Relaxed point defects in CdCa3O8 (P2)

Each is one defect in a periodic cell, named by the atoms that it adds and removes. Nearby atoms may have rearranged, and its site needn't be the most stable one. Unless it was free, the lattice is the bulk crystal's, which may come from another functional.

One Ca vacancy (Ca17Cd6O48, charge -2), relaxed in r2SCAN:
71
Lattice="6.7235 -7.2718 0.0518 3.2364 7.2718 -6.1391 3.4871 7.2718 6.191" pbc="T T T"
O 7.856 2.32 -5.19
O 3.81 5.032 -4.167
O 7.162 -0.524 -4.077
O 7.189 3.108 -4.098
O 7.251 6.647 -4.011
O 10.477 1.284 -3.797
Ca 5.08 6.784 -3.179
Ca 8.363 -2.326 -3.064
Ca 4.982 3.116 -3.063
Ca 8.337 1.296 -3.024
Ca 8.358 4.895 -2.996
Ca 4.986 10.338 -3.02
O 6.195 1.299 -2.245
O 2.825 3.197 -2.175
O 6.175 -2.306 -2.143
O 6.155 4.908 -2.124
O 9.518 -0.55 -2.007
O 6.206 8.55 -1.993
O 9.476 3.07 -1.903
O 9.515 6.723 -1.939
O 2.073 2.478 -1.096
O 5.554 -3.095 -1.02
O 5.673 0.665 -0.983
O 5.554 4.161 -0.954
O 5.497 7.691 -0.986
O 8.861 -1.365 -0.914
O 8.852 5.918 -0.856
O 8.888 9.572 -0.904
O 5.473 11.342 -0.947
O 8.814 2.249 -0.83
Cd 6.753 -4.776 0
Ca 3.387 -3.022 0.003
Cd 6.686 -1.155 0.029
Ca 3.34 4.028 0.026
Cd 6.727 9.72 0.048
Cd 6.821 13.506 0.027
Ca 10.075 0.444 0.072
Cd 6.667 2.416 0.108
Ca 10.076 4.122 0.109
Cd 6.688 6.04 0.07
Ca 10.075 7.79 0.088
O 1.11 0.775 1.007
O 4.534 5.89 1.01
O 11.317 5.954 1.015
O 4.555 9.523 1.005
O 7.959 11.37 1.048
O 7.855 -3.038 1.084
O 4.693 -1.415 1.065
O 7.936 0.436 1.122
O 4.602 2.41 1.105
O 7.903 4.115 1.073
O 7.907 7.735 1.06
O 10.662 3.09 2.142
O 3.911 6.718 2.102
O 7.254 8.592 2.113
O 7.283 1.262 2.194
O 3.891 3.149 2.197
O 7.267 4.928 2.176
O 7.314 -2.4 2.329
Ca 5.071 1.243 3.065
Ca 8.468 3.103 3.139
Ca 5.087 4.901 3.138
Ca 8.467 -0.557 3.181
Ca 8.383 6.793 3.239
Ca 5.15 8.531 3.169
O 9.659 1.298 4.078
O 6.304 3.083 4.136
O 6.235 6.687 4.092
O 2.929 4.964 4.213
O 8.987 0.559 5.2
O 5.603 5.898 5.181

One Ca vacancy (Ca17Cd6O48, charge -1, atomic moments summing to 0.9 μB), loosely relaxed in r2SCAN:
71
Lattice="6.7235 -7.2718 0.0518 3.2364 7.2718 -6.1391 3.4871 7.2718 6.191" pbc="T T T"
O 7.853 2.302 -5.174
O 3.807 5.002 -4.16
O 7.155 -0.525 -4.071
O 7.193 3.099 -4.082
O 7.255 6.653 -4.022
O 10.465 1.281 -3.828
Ca 5.057 6.773 -3.156
Ca 8.358 -2.318 -3.054
Ca 4.974 3.116 -3.067
Ca 8.34 1.289 -3.018
Ca 8.357 4.876 -2.983
Ca 4.983 10.347 -3.027
O 6.211 1.294 -2.211
O 2.805 3.191 -2.153
O 6.18 -2.324 -2.116
O 6.161 4.911 -2.129
O 9.525 -0.545 -2.005
O 9.505 6.721 -1.964
O 6.199 8.548 -2.033
O 9.485 3.071 -1.916
O 2.1 2.435 -1.078
O 5.55 -3.103 -0.994
O 5.656 0.654 -0.981
O 5.555 4.159 -0.968
O 5.51 7.726 -0.983
O 5.492 11.368 -0.954
O 8.87 -1.357 -0.912
O 8.849 5.92 -0.875
O 8.878 9.567 -0.908
O 8.815 2.265 -0.837
Cd 6.756 -4.794 0.004
Ca 3.392 -3.101 0.024
Cd 6.693 -1.165 0.027
Ca 3.345 4.035 0.014
Cd 6.694 6.05 0.05
Cd 6.719 9.706 0.04
Ca 10.078 0.454 0.068
Cd 6.679 2.428 0.102
Ca 10.073 4.127 0.097
Ca 10.069 7.78 0.078
Cd 6.766 13.486 0.064
O 4.626 -1.384 1.047
O 1.106 0.728 1.007
O 4.554 5.891 1.003
O 11.299 5.952 1.02
O 4.56 9.542 0.993
O 7.952 11.368 1.028
O 7.867 -3.06 1.077
O 7.938 0.439 1.104
O 4.605 2.412 1.103
O 7.882 4.174 1.081
O 7.893 7.754 1.057
O 10.661 3.104 2.13
O 3.959 6.724 2.106
O 7.288 1.269 2.175
O 3.897 3.151 2.181
O 7.264 4.938 2.221
O 7.252 8.561 2.151
O 7.294 -2.385 2.292
Ca 5.083 1.252 3.064
Ca 8.469 3.105 3.14
Ca 5.083 4.876 3.086
Ca 8.473 -0.551 3.172
Ca 8.422 6.775 3.219
Ca 5.128 8.569 3.153
O 9.663 1.286 4.076
O 6.284 3.105 4.145
O 2.978 4.978 4.218
O 6.212 6.695 4.162
O 8.991 0.565 5.206
O 5.658 5.953 5.227

One Cd vacancy (Ca18Cd5O48, charge -2), loosely relaxed in r2SCAN:
71
Lattice="6.7235 -7.2718 0.0518 3.2364 7.2718 -6.1391 3.4871 7.2718 6.191" pbc="T T T"
O 7.753 2.378 -5.115
O 4.508 7.709 -5.046
O 7.253 -0.514 -4.126
O 7.087 3.156 -4.015
O 3.845 4.915 -3.961
O 7.158 6.743 -3.971
O 3.85 8.492 -3.975
Ca 8.39 -2.339 -3.057
Ca 8.397 1.331 -3.125
Ca 4.954 10.334 -3.103
Ca 4.984 3.094 -3.038
Ca 8.288 4.914 -2.958
Ca 4.992 6.73 -2.999
O 6.228 -2.366 -2.334
O 6.196 1.246 -2.162
O 2.84 3.132 -2.086
O 9.52 -0.521 -2.004
O 9.482 3.081 -1.956
O 6.187 8.563 -2.028
O 6.154 4.938 -1.915
O 9.429 6.759 -1.911
O 5.33 -2.599 -1.177
O 5.579 0.524 -0.986
O 2.227 2.309 -0.985
O 5.491 11.357 -1.013
O 8.846 -1.318 -0.923
O 8.848 2.245 -0.881
O 5.492 4.028 -0.917
O 5.521 7.809 -0.913
O 8.855 9.593 -0.871
O 8.854 5.909 -0.814
Ca 3.407 -3.115 0.024
Ca 3.341 0.497 0.015
Ca 3.283 4.095 0.034
Cd 6.756 13.497 -0.018
Cd 6.71 -1.254 0.051
Ca 10.05 0.471 0.096
Cd 6.723 2.375 0.063
Ca 10.084 4.11 0.085
Cd 6.717 6.109 0.103
Ca 10.154 7.807 0.065
Cd 6.712 9.769 0.078
O 4.576 2.252 1.019
O 4.556 5.899 0.976
O 11.361 5.902 0.992
O 4.562 9.542 0.989
O 7.882 11.554 0.988
O 4.578 -1.289 1.054
O 7.847 0.512 1.084
O 7.942 3.997 1.118
O 7.968 7.767 1.089
O 8.154 -2.536 1.322
O 3.93 3.078 2.093
O 10.678 3.112 2.129
O 7.252 4.907 2.094
O 3.966 6.741 2.077
O 7.263 8.616 2.117
O 7.238 1.236 2.255
O 7.163 -2.444 2.413
Ca 8.443 -0.649 3.084
Ca 5.113 4.919 3.101
Ca 8.486 6.695 3.146
Ca 5.091 1.284 3.157
Ca 8.498 3.049 3.237
Ca 5.075 8.598 3.181
O 9.631 1.183 3.993
O 2.979 4.878 4.086
O 6.299 6.768 4.083
O 6.274 3.103 4.164
O 8.95 0.445 5.078
O 5.674 5.952 5.179

One Cd vacancy (Ca18Cd5O48, charge -4), relaxed in r2SCAN:
71
Lattice="6.7235 -7.2718 0.0518 3.2364 7.2718 -6.1391 3.4871 7.2718 6.191" pbc="T T T"
O 7.625 2.284 -5.115
O 4.53 7.748 -5.054
O 3.812 4.952 -4.101
O 7.155 3.196 -4.003
O 7.163 6.765 -4.002
O 10.546 1.209 -3.928
Ca 8.389 -2.339 -3.059
Ca 8.388 1.332 -3.148
Ca 4.997 3.066 -3.119
Ca 4.935 10.354 -3.138
Ca 4.999 6.731 -3.017
Ca 8.392 5.059 -2.843
O 6.248 -2.352 -2.285
O 6.224 1.222 -2.178
O 9.611 6.929 -2.169
O 6.197 8.574 -2.183
O 2.863 3.167 -2.111
O 6.114 4.893 -2.09
O 9.534 -0.534 -2.018
O 9.488 3.069 -1.967
O 5.308 -2.564 -1.158
O 5.552 3.954 -1.075
O 5.606 0.535 -0.984
O 2.299 2.329 -0.999
O 5.547 7.909 -1
O 5.446 11.264 -1.011
O 8.864 -1.337 -0.932
O 8.901 2.193 -0.889
O 8.827 9.601 -0.908
O 8.653 5.71 -0.579
Ca 3.414 -3.151 0.03
Ca 3.369 0.511 0.024
Cd 6.774 2.428 0.017
Ca 3.369 4.129 -0.003
Ca 9.995 7.661 -0.025
Cd 6.755 13.491 0.021
Cd 6.728 -1.283 0.098
Ca 10.029 4.077 0.115
Cd 6.707 6.119 0.086
Cd 6.693 9.699 0.05
Ca 10.154 0.362 0.192
O 4.743 5.773 0.768
O 4.576 -1.286 1.033
O 7.925 0.419 1.022
O 4.596 2.298 0.999
O 11.335 5.864 0.988
O 4.571 9.535 1.046
O 7.914 11.385 1.003
O 7.985 -2.916 1.122
O 7.889 7.903 1.137
O 7.917 3.971 1.265
O 7.343 1.351 2.043
O 3.925 3.112 2.072
O 10.713 6.729 2.053
O 10.662 3.101 2.177
O 7.275 4.889 2.237
O 7.283 -2.333 2.319
O 3.795 6.89 2.341
O 7.212 8.557 2.308
Ca 5.038 5.043 3.021
Ca 5.165 1.309 3.094
Ca 8.44 -0.483 3.187
Ca 8.47 6.691 3.16
Ca 8.477 3.091 3.295
Ca 5.007 8.592 3.253
O 6.241 3.147 4.146
O 2.94 4.924 4.206
O 6.285 6.768 4.163
O 9.577 1.348 4.259
O 5.664 5.926 5.242
O 8.948 0.504 5.268

One Cd vacancy (Ca18Cd5O48, charge -1, atomic moments summing to 0.9 μB), loosely relaxed in r2SCAN:
71
Lattice="6.7235 -7.2718 0.0518 3.2364 7.2718 -6.1391 3.4871 7.2718 6.191" pbc="T T T"
O 7.736 2.354 -5.109
O 4.444 7.698 -5.085
O 7.256 -0.52 -4.122
O 7.086 3.135 -3.999
O 3.835 4.9 -3.98
O 7.161 6.747 -3.978
O 3.863 8.484 -3.996
Ca 8.394 -2.341 -3.057
Ca 8.41 1.329 -3.115
Ca 4.962 10.322 -3.085
Ca 4.993 3.091 -3.03
Ca 8.295 4.918 -2.972
Ca 4.992 6.727 -3.013
O 6.251 -2.338 -2.294
O 6.204 1.255 -2.138
O 2.865 3.098 -2.08
O 9.53 -0.529 -2.016
O 9.494 3.089 -1.961
O 6.164 4.934 -1.953
O 6.188 8.55 -2.045
O 9.524 6.775 -1.923
O 5.292 -2.583 -1.19
O 5.563 0.527 -0.979
O 2.165 2.321 -1.014
O 5.509 11.357 -0.987
O 8.862 -1.322 -0.929
O 8.855 2.271 -0.877
O 5.495 4.086 -0.907
O 8.871 5.941 -0.86
O 5.536 7.802 -0.913
O 8.85 9.586 -0.881
Ca 3.416 -3.134 0.02
Cd 6.706 -1.238 0.019
Ca 3.316 0.497 0.024
Cd 6.72 2.386 0.028
Ca 3.303 4.096 0.025
Cd 6.766 13.352 0.045
Ca 10.056 0.479 0.067
Ca 10.084 4.121 0.071
Cd 6.712 6.082 0.089
Ca 10.094 7.812 0.102
Cd 6.715 9.71 0.077
O 4.586 2.257 1.007
O 4.541 5.936 1.016
O 11.358 5.924 0.973
O 4.56 9.551 0.993
O 7.902 11.457 1.016
O 4.577 -1.293 1.051
O 7.844 0.536 1.066
O 7.904 4.088 1.058
O 7.934 7.759 1.079
O 8.196 -2.49 1.321
O 3.931 3.07 2.086
O 10.657 3.095 2.142
O 7.255 4.915 2.139
O 3.931 6.766 2.112
O 7.275 8.566 2.164
O 7.346 1.266 2.285
O 7.145 -2.499 2.356
Ca 8.411 -0.727 2.988
Ca 5.118 1.274 3.144
Ca 5.099 4.916 3.116
Ca 5.118 8.59 3.14
Ca 8.467 3.163 3.182
Ca 8.471 6.707 3.177
O 2.944 4.897 4.087
O 6.261 6.756 4.119
O 9.597 1.25 4.151
O 6.279 3.094 4.163
O 9.019 0.482 5.111
O 5.646 5.93 5.211

One Cd vacancy (Ca18Cd5O48, charge -3, atomic moments summing to 0.9 μB), relaxed in r2SCAN:
71
Lattice="6.7235 -7.2718 0.0518 3.2364 7.2718 -6.1391 3.4871 7.2718 6.191" pbc="T T T"
O 7.642 2.305 -5.107
O 4.52 7.772 -5.056
O 3.817 4.956 -4.088
O 7.147 3.194 -3.989
O 7.152 6.755 -4.008
O 10.544 1.222 -3.919
Ca 8.389 -2.336 -3.07
Ca 8.375 1.343 -3.142
Ca 5 3.119 -3.066
Ca 4.942 10.335 -3.112
Ca 4.996 6.738 -3.035
Ca 8.37 5.043 -2.851
O 6.237 -2.366 -2.323
O 9.592 6.91 -2.166
O 6.204 1.289 -2.116
O 2.87 3.165 -2.097
O 6.109 4.924 -2.058
O 6.19 8.542 -2.086
O 9.526 -0.525 -2.032
O 9.491 3.075 -1.951
O 5.319 -2.586 -1.179
O 5.586 0.52 -0.968
O 2.268 2.325 -1.004
O 5.518 7.809 -0.955
O 5.472 11.306 -1.007
O 8.875 -1.34 -0.945
O 8.859 2.234 -0.878
O 5.528 4.138 -0.915
O 8.838 9.6 -0.912
O 8.691 5.771 -0.592
Ca 3.425 -3.146 0.039
Ca 3.359 0.507 0.023
Cd 6.737 2.436 0.039
Ca 3.299 4.106 0.026
Ca 10.032 7.688 -0.029
Cd 6.747 13.521 0.028
Cd 6.72 -1.292 0.079
Ca 10.072 0.463 0.072
Ca 10.033 4.119 0.111
Cd 6.697 6.091 0.127
Cd 6.708 9.708 0.055
O 4.579 -1.287 1.031
O 7.942 0.37 1.045
O 4.571 2.308 1.009
O 4.557 5.907 0.998
O 11.344 5.899 1
O 4.573 9.516 1.004
O 7.923 11.405 1.009
O 7.872 7.875 1.118
O 8.01 -2.866 1.162
O 7.925 3.961 1.258
O 7.313 1.314 2.027
O 3.927 3.112 2.103
O 10.689 3.093 2.14
O 3.964 6.74 2.105
O 10.709 6.755 2.062
O 7.239 4.925 2.17
O 7.253 8.599 2.283
O 7.246 -2.392 2.353
Ca 8.446 -0.583 3.143
Ca 5.146 1.282 3.103
Ca 5.105 4.922 3.147
Ca 8.485 6.712 3.154
Ca 5.078 8.604 3.205
Ca 8.506 3.041 3.283
O 9.65 1.207 4.056
O 6.287 3.111 4.145
O 6.274 6.763 4.144
O 2.977 4.911 4.169
O 8.967 0.494 5.16
O 5.662 5.931 5.238

One Cd vacancy (Ca18Cd5O48, charge -5, atomic moments summing to 0.9 μB), loosely relaxed in r2SCAN:
71
Lattice="6.7235 -7.2718 0.0518 3.2364 7.2718 -6.1391 3.4871 7.2718 6.191" pbc="T T T"
O 7.628 2.298 -5.113
O 4.55 7.688 -5.036
O 7.164 3.233 -4.023
O 3.842 4.908 -3.997
O 7.167 6.773 -4.003
O 3.834 8.455 -3.992
Ca 8.409 1.319 -3.154
Ca 5.003 2.995 -3.197
Ca 4.933 10.356 -3.175
Ca 8.4 -2.341 -3.043
Ca 5.003 6.708 -2.962
Ca 8.408 5.051 -2.883
O 6.259 -2.395 -2.275
O 6.224 1.132 -2.294
O 9.52 6.979 -2.151
O 6.176 8.585 -2.24
O 2.861 3.122 -2.117
O 6.17 4.844 -2.095
O 9.536 -0.536 -2
O 9.487 3.067 -1.996
O 5.227 -2.391 -1.215
O 5.607 3.785 -1.208
O 5.644 0.6 -1.013
O 2.304 2.337 -0.957
O 5.624 7.947 -0.996
O 5.438 11.191 -1.035
O 8.865 -1.333 -0.916
O 8.918 2.179 -0.913
O 8.798 9.607 -0.856
O 8.784 5.722 -0.614
Ca 3.452 4.137 -0.063
Ca 3.405 -3.135 0.015
Ca 3.386 0.509 0.023
Cd 6.804 2.401 0.029
Cd 6.777 6.029 0.012
Ca 10.009 7.676 0.01
Cd 6.795 13.459 -0.021
Cd 6.747 -1.247 0.086
Ca 10.061 4.035 0.107
Cd 6.671 9.691 0.111
Ca 3.524 7.518 0.319
O 4.823 5.698 0.568
O 4.599 -1.275 1.038
O 7.923 0.45 1.038
O 4.606 2.293 0.994
O 11.399 5.796 0.984
O 7.877 11.468 0.988
O 7.957 -2.909 1.098
O 4.545 9.548 1.101
O 7.895 4.026 1.207
O 7.941 7.784 1.174
O 3.91 3.132 2.031
O 10.774 6.695 2.021
O 7.315 1.351 2.082
O 10.616 3.129 2.206
O 7.156 8.559 2.203
O 7.307 -2.299 2.318
O 7.244 4.847 2.27
O 3.728 6.999 2.532
Ca 4.957 5.199 2.855
Ca 5.119 1.371 3.109
Ca 8.441 6.634 3.175
Ca 8.431 -0.438 3.26
Ca 8.418 3.114 3.269
Ca 4.852 8.623 3.37
O 6.29 6.816 4.146
O 6.19 3.161 4.185
O 2.919 4.901 4.222
O 9.384 1.555 4.48
O 5.701 5.955 5.224
O 8.933 0.469 5.364

One O vacancy (Ca18Cd6O47, charge -2), loosely relaxed in r2SCAN:
71
Lattice="6.7235 -7.2718 0.0518 3.2364 7.2718 -6.1391 3.4871 7.2718 6.191" pbc="T T T"
O 7.847 2.289 -5.148
O 3.841 4.957 -4.193
O 7.188 3.133 -4.084
O 7.114 -0.493 -4.019
Ca 5.008 6.785 -3.216
Ca 8.317 1.335 -3.029
Ca 4.978 3.112 -3.033
Ca 8.355 4.925 -3.025
Ca 5.01 10.327 -2.867
Ca 8.502 -2.033 -2.762
O 9.777 -0.109 -2.452
O 6.168 -2.367 -2.116
O 6.162 1.307 -2.08
O 2.847 3.185 -2.136
O 6.162 4.934 -2.121
O 6.186 8.498 -2.141
O 9.535 3.136 -1.991
O 9.497 6.73 -1.987
O 2.207 2.334 -1.081
O 5.585 -3.16 -0.973
O 5.472 0.554 -0.972
O 5.543 4.189 -0.957
O 8.846 2.363 -0.901
O 8.857 5.915 -0.892
O 5.621 7.859 -0.905
O 8.849 9.533 -0.882
O 5.592 11.507 -0.882
O 8.662 -1.534 -0.528
Ca 9.96 0.296 -0.205
Cd 6.802 -4.908 0.02
Ca 3.39 -3.167 -0.009
Ca 3.268 0.523 0.017
Cd 6.698 2.45 0.044
Cd 6.699 6.059 0.047
Cd 6.705 -1.196 0.109
Ca 3.221 4.121 0.098
Ca 10.111 4.14 0.132
Ca 10.073 7.752 0.085
Cd 6.686 9.711 0.128
Cd 6.764 13.568 0.201
O 4.584 -1.348 0.931
O 1.212 0.757 1.003
O 4.575 2.294 1.018
O 4.583 5.913 0.976
O 4.517 9.536 0.967
O 7.821 0.685 1.079
O 7.881 4.174 1.076
O 11.277 5.979 1.096
O 7.914 7.718 1.096
O 8.008 11.263 1.073
O 7.858 -3.467 1.365
O 3.99 -0.535 2.039
O 3.953 3.096 2.131
O 10.671 3.112 2.136
O 3.93 6.725 2.056
O 7.25 -2.368 2.172
O 7.257 4.899 2.238
O 7.27 8.527 2.19
O 7.274 1.324 2.325
Ca 8.481 -0.552 3.066
Ca 5.115 1.294 3.128
Ca 8.512 3.097 3.147
Ca 5.081 4.927 3.128
Ca 5.089 8.585 3.061
Ca 8.458 6.722 3.182
O 2.924 4.912 4.045
O 9.68 1.26 4.125
O 6.27 3.084 4.178
O 6.242 6.726 4.159
O 8.949 0.444 5.152
O 5.619 5.873 5.233

One O vacancy (Ca18Cd6O47, charge -4), loosely relaxed in r2SCAN:
71
Lattice="6.7235 -7.2718 0.0518 3.2364 7.2718 -6.1391 3.4871 7.2718 6.191" pbc="T T T"
O 7.784 2.268 -5.09
O 4.41 4.191 -5.074
O 10.476 1.291 -4.099
O 7.188 3.15 -4.023
O 3.748 4.845 -3.903
O 6.912 -0.307 -3.606
Ca 8.209 -2.089 -3.307
Ca 5.081 10.266 -3.195
Ca 8.385 5.019 -3.087
Ca 4.974 6.699 -3.093
Ca 8.221 1.302 -2.926
Ca 5.086 3.324 -2.728
O 6.343 5.164 -2.459
O 6.157 8.427 -2.154
O 6.103 -2.364 -1.981
O 9.559 -0.467 -2.014
O 9.547 3.104 -2.014
O 2.682 3.173 -1.998
O 9.546 6.768 -1.934
O 6.231 1.563 -1.681
O 5.646 11.063 -1.189
O 5.429 -3.293 -1.002
O 5.414 0.55 -0.974
O 8.887 -1.276 -0.947
O 2.086 2.304 -0.909
O 8.956 2.319 -0.865
O 8.883 5.954 -0.858
O 5.56 7.821 -0.92
O 8.91 9.51 -0.861
O 5.284 3.936 -0.42
Cd 6.547 5.785 -0.316
Cd 6.741 -1.111 -0.137
Ca 3.347 0.559 -0.011
Ca 10.264 4.149 -0.036
Cd 6.789 13.315 -0.044
Cd 6.676 -4.816 0.099
Ca 3.329 -3.196 0.072
Ca 10.108 0.498 0.08
Ca 3.25 4.131 0.112
Cd 6.805 9.647 0.135
Cd 6.812 2.627 0.179
Ca 10.177 7.528 0.385
O 11.553 5.753 0.638
O 4.691 -1.386 0.834
O 7.775 -2.949 0.992
O 1.27 0.43 1.008
O 4.618 9.547 1.001
O 7.933 0.405 1.123
O 8.036 4.358 1.122
O 4.476 5.961 1.069
O 7.794 7.803 1.116
O 4.289 -0.331 1.81
O 7.208 1.376 2.02
O 3.866 2.863 1.982
O 10.647 3.119 2.086
O 3.869 6.809 2.165
O 7.345 -2.383 2.302
O 7.211 4.874 2.26
O 7.356 8.658 2.313
Ca 4.998 4.777 2.984
Ca 8.466 3.129 3.114
Ca 5.133 8.622 3.114
Ca 8.444 -0.538 3.25
Ca 5.073 1.322 3.176
Ca 8.356 6.741 3.15
O 9.645 1.338 3.941
O 2.96 4.889 4.101
O 6.24 3.087 4.16
O 6.182 6.748 4.159
O 9.135 0.675 5.193
O 5.657 5.897 5.268

One O vacancy (Ca18Cd6O47, charge -1, atomic moments summing to 0.9 μB), relaxed in r2SCAN:
71
Lattice="6.7235 -7.2718 0.0518 3.2364 7.2718 -6.1391 3.4871 7.2718 6.191" pbc="T T T"
O 7.853 2.266 -5.125
O 4.342 8.052 -4.95
O 7.188 3.098 -4.059
O 3.824 4.936 -4.142
O 7.108 -0.523 -4.03
Ca 4.999 6.745 -3.116
Ca 8.308 1.275 -3.011
Ca 4.988 3.097 -3.041
Ca 8.367 4.911 -3.04
Ca 5.019 10.365 -3.007
Ca 8.41 -2.217 -2.913
O 9.674 -0.31 -2.271
O 6.147 8.538 -2.151
O 6.153 -2.364 -2.095
O 2.841 3.144 -2.105
O 9.572 3.08 -2.051
O 6.185 4.92 -2.117
O 6.155 1.295 -2.043
O 9.5 6.73 -1.996
O 5.454 0.523 -0.955
O 2.184 2.34 -1.025
O 5.562 4.182 -0.958
O 5.582 -3.149 -0.941
O 8.872 2.355 -0.935
O 8.87 5.904 -0.906
O 5.611 7.851 -0.924
O 8.859 9.537 -0.889
O 5.584 11.492 -0.927
O 8.721 -1.438 -0.678
Ca 10.031 0.415 -0.055
Ca 3.389 -3.167 0.011
Cd 6.711 2.447 0.046
Ca 3.324 4.151 0.027
Cd 6.726 6.064 0.047
Cd 6.782 -4.898 0.061
Cd 6.701 -1.166 0.066
Ca 3.222 0.526 0.073
Ca 10.116 4.135 0.089
Ca 10.071 7.749 0.081
Cd 6.702 9.722 0.086
Cd 6.772 13.551 0.194
O 4.561 -1.339 0.965
O 4.574 2.291 0.99
O 4.6 5.939 0.98
O 4.537 9.56 0.988
O 7.861 0.662 1.061
O 7.901 4.159 1.068
O 11.286 5.962 1.084
O 7.912 7.739 1.089
O 7.987 11.293 1.073
O 7.919 -3.294 1.198
O 7.268 -2.316 2.122
O 3.952 -0.536 2.073
O 3.963 3.114 2.089
O 10.685 3.138 2.149
O 3.929 6.747 2.052
O 7.261 4.897 2.214
O 7.266 8.532 2.189
O 7.276 1.312 2.284
Ca 8.478 -0.536 3.101
Ca 5.105 1.294 3.121
Ca 5.088 4.934 3.132
Ca 5.098 8.578 3.091
Ca 8.496 3.1 3.155
Ca 8.437 6.725 3.184
O 2.923 4.918 4.018
O 9.678 1.275 4.131
O 6.271 3.092 4.172
O 6.224 6.737 4.189
O 8.969 0.464 5.176
O 5.602 5.888 5.267

One interstitial Ca atom (Ca19Cd6O48, charge +2), loosely relaxed in r2SCAN:
73
Lattice="6.7235 -7.2718 0.0518 3.2364 7.2718 -6.1391 3.4871 7.2718 6.191" pbc="T T T"
O 4.364 7.698 -5.186
O 7.779 2.333 -5.081
O 4.465 4.575 -5.108
O 10.476 1.316 -4.096
O 7.184 -0.561 -4.039
O 7.06 3.06 -3.99
O 7.038 6.824 -3.894
O 3.72 4.546 -3.824
Ca 4.792 6.512 -3.266
Ca 8.348 -2.413 -3.09
Ca 4.833 10.425 -3.076
Ca 8.349 1.253 -3.02
Ca 8.229 4.875 -2.986
Ca 5.032 2.946 -2.868
Ca 7.614 8.629 -2.333
O 9.5 7.063 -2.235
O 6.187 -2.468 -2.119
O 9.526 -0.503 -2.079
O 2.782 2.997 -1.97
O 9.457 3.176 -2.026
O 5.295 8.38 -1.951
O 6.114 5.013 -1.92
O 6.2 1.158 -1.747
O 8.951 6.151 -1.16
O 5.485 -3.155 -0.975
O 9.156 -1.484 -1.041
O 5.56 11.389 -1.019
O 2.079 2.285 -0.855
O 8.967 2.293 -0.932
O 5.478 4.091 -0.928
O 5.575 0.216 -0.752
O 6.075 8.151 -0.705
O 8.814 9.626 -0.715
Cd 7.076 -1.422 -0.358
Ca 3.635 7.776 -0.131
Cd 6.691 13.381 -0.113
Ca 3.344 -3.139 0.036
Ca 3.234 0.483 -0.005
Cd 6.919 2.686 -0.048
Cd 6.677 -4.824 0.067
Ca 3.397 4.039 0.088
Ca 10.12 4.17 0.054
Cd 6.76 6.14 0.073
Ca 10.105 7.797 0.076
Cd 6.753 10.016 0.41
O 8.193 0.213 0.906
O 7.988 4.454 0.994
O 4.658 5.846 0.973
O 11.334 5.942 1.042
O 4.601 9.645 1.025
O 7.832 -2.978 1.09
O 4.663 2.163 1.146
O 4.375 -1.305 1.151
O 8.015 7.68 1.17
Ca 5.94 0.249 1.636
O 7.786 1.454 1.625
O 4.073 6.722 2.036
O 3.866 2.961 2.146
O 10.613 3.124 2.147
O 7.345 8.59 2.146
O 7.159 -2.198 2.2
O 7.301 4.834 2.265
Ca 8.648 -0.561 3.092
Ca 8.471 3.043 3.148
Ca 5.146 4.853 3.088
Ca 5.12 8.552 3.109
Ca 8.477 6.666 3.186
O 2.967 4.876 3.992
O 9.681 1.28 4.084
O 6.308 6.751 4.11
O 6.181 2.941 4.176
O 9.006 0.55 5.206
O 5.646 5.924 5.168

One interstitial Cd atom (Ca18Cd7O48, charge +2), loosely relaxed in r2SCAN:
73
Lattice="6.7235 -7.2718 0.0518 3.2364 7.2718 -6.1391 3.4871 7.2718 6.191" pbc="T T T"
O 7.796 2.35 -5.139
O 4.429 7.784 -5.105
O 7.181 -0.517 -4.088
O 7.137 3.1 -4.017
O 3.797 4.931 -3.967
O 7.127 6.723 -4
O 10.542 1.304 -3.942
Ca 8.412 1.249 -3.162
Ca 4.933 3.058 -3.099
Ca 8.323 -2.336 -3.03
Ca 8.326 4.929 -3.048
Ca 4.962 6.744 -3.036
Ca 4.924 10.417 -3.018
O 6.137 1.139 -2.3
O 9.492 3.163 -2.064
O 9.568 6.783 -2.065
O 6.15 8.611 -2.091
O 6.195 -2.347 -2.037
O 9.495 -0.537 -1.968
O 2.768 3.132 -2.045
O 6.169 4.845 -1.815
O 5.483 0.456 -1.084
O 2.124 2.309 -0.964
O 9.091 2.275 -0.956
O 8.906 6.011 -0.979
O 5.487 7.86 -0.991
O 5.551 -3.13 -0.917
O 8.834 -1.291 -0.852
O 5.591 3.798 -0.908
O 8.849 9.619 -0.933
O 5.48 11.411 -0.922
Cd 7.033 2.013 -0.522
Cd 6.805 6.316 -0.083
Ca 3.351 -3.119 0.041
Cd 6.673 -1.238 0.049
Ca 3.328 0.495 0.029
Ca 3.248 4.15 -0.006
Cd 6.74 -4.843 0.083
Ca 10.15 0.458 0.08
Ca 10.084 4.18 0.087
Ca 10.107 7.807 0.051
Cd 6.701 9.769 0.065
Cd 6.676 13.406 0.116
O 4.548 -1.307 1.024
O 7.874 0.6 1.042
O 4.729 5.783 0.987
O 11.303 5.945 1.018
O 7.932 7.918 1.032
O 4.56 9.57 1
O 7.894 -3.143 1.067
O 4.362 2.276 1.114
O 7.886 11.454 1.068
O 8.041 4.785 1.219
Cd 6.056 3.587 1.322
O 3.986 6.623 2.003
O 7.247 -2.298 2.124
O 7.227 1.527 2.063
O 10.634 3.122 2.119
O 3.851 3.194 2.201
O 7.231 8.538 2.196
O 7.26 4.831 2.529
Ca 8.44 6.674 3.047
Ca 8.424 -0.51 3.095
Ca 5.116 8.579 3.107
Ca 5.047 1.237 3.191
Ca 8.594 3.064 3.285
Ca 4.917 5.057 3.439
O 9.699 1.181 3.995
O 6.251 3.145 4.099
O 2.785 5.032 4.154
O 6.205 6.769 4.229
O 9.055 0.653 5.235
O 5.598 5.985 5.366
